Relaxed surfaces of TcHfTi2Zr4Se16 (C2/m)

Miller indices refer to the conventional cell with roughly a = 12.8 Å, b = 14.7 Å, c = 8.8 Å, beta = 136.2°. A slab's termination, or an adsorbate's site, needn't be the most stable one. Unless it was free, the lattice is the bulk crystal's, which may come from another functional.

A (001) slab (2 Hf, 32 Se, 2 Tc, 4 Ti and 8 Zr atoms, net moment 6 μB), relaxed in r2SCAN+rVV10:
48
Lattice="9.7728 0 0 -1.4321 9.6673 0 0 0 24.3295" pbc="T T F"
Se 5.65 0.87 7.53
Se 9.01 2.043 7.531
Se 2.854 3.307 7.498
Se 0.033 5.717 7.53
Se 6.95 8.055 7.485
Se 0.701 9.213 7.531
Se 6.199 4.356 7.563
Se 3.401 6.771 7.563
Hf 0.01 0.012 9.06
Zr 3.531 1.263 9.083
Ti 6.999 2.408 9.099
Zr 0.732 3.678 9.083
Tc 4.182 4.847 9.101
Zr 7.626 6.003 9.073
Ti 1.356 7.276 9.099
Zr 4.821 8.423 9.073
Se 7.672 0.468 10.619
Se 4.954 2.905 10.614
Se 8.331 3.974 10.642
Se 2.147 5.326 10.614
Se -0.661 7.657 10.619
Se 2.71 8.823 10.642
Se 1.4 1.622 10.665
Se 5.517 6.395 10.678
Se 5.637 0.889 13.687
Se 9.014 1.958 13.715
Se 2.796 3.241 13.665
Se 6.297 4.395 13.71
Se 0.053 5.707 13.687
Se 3.425 6.873 13.71
Se 7.019 8.135 13.652
Se 0.616 9.204 13.715
Tc 0.013 0.016 15.229
Zr 3.463 1.185 15.246
Ti 6.969 2.455 15.23
Zr 0.665 3.6 15.246
Ti 1.407 7.254 15.23
Hf 4.185 4.851 15.27
Zr 7.715 6.107 15.257
Zr 4.91 8.527 15.257
Se 7.769 0.506 16.766
Se 1.342 1.555 16.832
Se 4.958 2.82 16.798
Se 8.318 3.993 16.799
Se 2.063 5.318 16.798
Se 5.586 6.475 16.845
Se -0.637 7.759 16.766
Se 2.731 8.813 16.799
